Relaxed surfaces of MgSiO3 (P-1)

Miller indices refer to the conventional cell with roughly a = 6.6 Å, b = 7.5 Å, c = 13.7 Å, alpha = 75.6°, beta = 87.6°, gamma = 85.9°. A slab's termination, or an adsorbate's site, needn't be the most stable one. Unless it was free, the lattice is the bulk crystal's, which may come from another functional.

A (011) slab (24 Mg, 72 O and 24 Si atoms), relaxed in r2SCAN:
120
Lattice="6.6291 0 0 -0.0353 13.8957 0 0 0 29.7103" pbc="T T F"
O 5.088 3.376 7.269
O 5.112 9.871 7.327
Mg 0.285 3.356 7.965
Mg 0.306 9.839 8.025
O 2.345 3.365 8.234
O 2.346 9.809 8.236
Si 3.974 3.31 8.374
Si 3.968 9.835 8.401
O 0.182 1.771 9.098
O 0.197 8.27 9.225
O 4.132 1.915 9.305
O 0.219 4.843 9.269
O 0.227 11.365 9.274
O 5.242 13.479 9.347
O 4.172 4.614 9.443
O 4.156 8.473 9.392
O 4.127 11.16 9.44
Si 5.524 1.12 9.82
Mg 2.039 1.713 9.835
Mg 2.101 4.772 9.913
Mg 2.088 8.201 9.854
Si 5.514 11.994 9.923
Mg 2.09 11.376 9.954
Si 5.567 8.105 10.213
Si 5.584 4.993 10.263
O 5.389 6.559 10.737
O 1.917 0.029 10.761
O 2.167 6.523 10.948
O 2.143 3.216 11.112
O 2.015 9.627 11.1
O 5.609 1.158 11.42
O 5.566 11.945 11.532
O 5.697 4.259 11.647
O 5.65 8.823 11.63
O 2.435 11.856 11.988
Si 2.067 13.433 12.256
Si 2.167 10.336 12.501
Si 2.184 6.509 12.554
Mg 5.691 2.683 12.659
Si 2.136 3.356 12.698
Mg 5.527 13.525 12.732
Mg 5.626 6.96 12.846
Mg 5.599 10.389 12.789
O 3.447 0.128 12.989
O 2.106 4.956 13.072
O 3.538 7.261 13.151
O 3.546 2.761 13.347
O 3.544 9.906 13.287
O 0.953 7.143 13.394
O 0.878 13.506 13.362
O 0.912 2.653 13.455
O 0.922 10.283 13.52
Si 3.729 1.307 14.129
O 5.339 1.189 14.173
Si 3.809 8.551 14.197
O 5.412 11.992 14.289
O 5.516 5.521 14.368
O 5.391 8.541 14.375
Mg 0.701 1.186 14.79
Mg 0.842 11.933 14.843
Mg 0.893 5.476 14.921
Mg 0.717 8.625 14.867
O 2.707 1.141 15.343
O 2.797 12.017 15.335
O 2.776 8.566 15.421
O 2.885 5.473 15.537
Si 4.379 12.006 15.513
Si 4.494 5.355 15.581
O 0.637 10.274 16.19
O 0.682 4.01 16.255
O 0.681 7.052 16.348
O 0.606 13.415 16.316
O 4.677 3.901 16.363
O 4.644 10.652 16.423
O 6.118 1.706 16.638
O 4.65 13.296 16.559
O 4.777 6.535 16.721
Mg 2.589 10.169 16.921
Mg 2.562 13.597 16.864
Si 6.087 3.306 17.012
Mg 2.661 7.033 16.978
Mg 2.533 3.979 17.051
Si 6.039 0.153 17.156
Si 6.021 10.222 17.209
Si 6.121 7.125 17.454
O 5.753 8.702 17.723
O 2.526 2.403 18.063
O 2.538 11.735 18.08
O 2.622 8.613 18.178
O 2.615 5.504 18.291
O 6.08 3.446 18.598
O 6.173 10.931 18.611
O 6.057 0.139 18.763
O 6.307 6.633 18.95
O 2.834 0.103 18.973
Si 2.639 1.669 19.448
Si 2.621 12.452 19.497
Mg 6.122 1.89 19.797
Si 2.674 8.564 19.788
Mg 6.098 9.182 19.757
Mg 6.185 4.949 19.875
Si 2.7 5.542 19.891
Mg 6.1 12.356 19.856
O 4.051 2.048 20.267
O 4.061 9.398 20.27
O 4.032 12.085 20.318
O 1.376 1.819 20.441
O 4.092 4.747 20.405
O 2.946 7.079 20.364
O 1.332 9.193 20.436
O 1.362 12.288 20.485
O 1.412 4.891 20.612
Si 4.249 3.352 21.336
Si 4.22 10.723 21.309
O 5.879 3.297 21.476
O 5.842 10.749 21.474
Mg 1.309 3.306 21.745
Mg 1.253 10.719 21.686
O 3.135 3.286 22.441
O 3.076 10.687 22.383
